Relaxed structures from a DFT study of the aqueous cleavage of the Si-N bond of Si(CH2SiH3)(OH)2-NHSiH3 (a cluster model of SiCN) by water; 3 further explicit waters

They can include metastable forms and fragments. Learned potentials proposed many of the starting structures.

The reactants' complex (1 C, 19 H, 1 N, 6 O and 3 Si atoms, singlet), relaxed in B3LYP-D4 in a continuum of water:
30
pbc="F F F"
O -1.331 -0.824 -0.762
Si -0.058 -1.031 0.252
O -0.217 -0.247 1.688
C 0.059 -2.843 0.613
Si 0.288 -3.983 -0.854
N 1.374 -0.393 -0.515
Si 2.93 -0.174 0.24
O -0.199 2.482 1.564
O -2.111 1.699 -1.435
O 0.56 2.394 -1.046
O -2.884 2.641 0.998
H -1.611 0.085 -1.038
H 1.452 -0.67 -1.498
H -0.846 -3.162 1.161
H 0.916 -2.997 1.294
H -0.904 -3.965 -1.741
H 0.504 -5.386 -0.409
H 1.467 -3.576 -1.663
H -2.516 2.086 -0.616
H 3.868 0.353 -0.781
H 2.803 0.798 1.351
H 3.497 -1.432 0.797
H -1.953 2.691 1.323
H 0.178 2.595 0.652
H -2.757 1.82 -2.146
H 0.354 3.008 2.161
H 0.898 1.474 -0.957
H -0.364 2.265 -1.355
H -0.187 0.742 1.701
H -3.211 3.553 1.021

The products' complex (1 C, 19 H, 1 N, 6 O and 3 Si atoms, singlet), relaxed in B3LYP-D4 in a continuum of water:
30
pbc="F F F"
O -2.382 -1.396 -0.055
Si -0.775 -1.167 0.186
O 0.074 -1.122 -1.223
C -0.133 -2.588 1.181
Si 1.714 -2.74 1.449
N 1.848 1.376 1.35
Si 2.801 1.368 -0.117
O -1.655 2.281 -0.639
O -3.783 0.641 -1.209
O -0.629 0.291 0.958
O -0.421 1.059 -2.791
H -2.92 -0.674 -0.469
H -0.09 -0.361 -1.838
H -0.621 -2.559 2.172
H -0.47 -3.522 0.694
H 2.272 -1.525 2.096
H 2.014 -3.898 2.332
H 2.429 -2.949 0.164
H 1.604 2.306 1.701
H 4.11 2.064 0.015
H 2.01 2.046 -1.168
H 3.051 -0.045 -0.48
H -1.606 3.183 -0.289
H -1.279 1.685 0.054
H -3.154 1.375 -1.013
H -4.592 0.862 -0.723
H 0.298 0.657 1.111
H 2.25 0.849 2.129
H -1.101 0.874 -3.456
H -0.865 1.629 -2.122

An intermediate (1 C, 19 H, 1 N, 6 O and 3 Si atoms, singlet), relaxed in B3LYP-D4 in a continuum of water:
30
pbc="F F F"
O -0.717 1.495 0.882
Si -0.418 0 0.195
O -0.353 -0.168 -1.433
C -0.241 -1.489 1.307
Si -0.365 -1.108 3.136
N -2.405 -0.173 0.081
Si -3.304 1.265 -0.542
O 1.877 -0.029 -2.711
O 2.228 2.148 -1.407
O 2.952 -1.431 -0.856
O 1.474 0.366 0.362
H 0.05 2.013 1.164
H -2.777 -0.415 1.008
H -1.012 -2.24 1.067
H 0.737 -1.969 1.136
H 0.672 -0.131 3.555
H -0.191 -2.339 3.952
H -1.698 -0.533 3.462
H -2.596 -0.997 -0.501
H -2.474 1.958 -1.543
H -3.623 2.122 0.614
H -4.548 0.764 -1.17
H 0.527 -0.122 -1.959
H 1.857 -0.172 -3.667
H 2.168 1.366 -2.065
H 3.165 2.386 -1.359
H 2.581 -2.326 -0.842
H 2.59 -0.992 -1.708
H 1.789 1.147 -0.199
H 2.055 -0.397 0.041
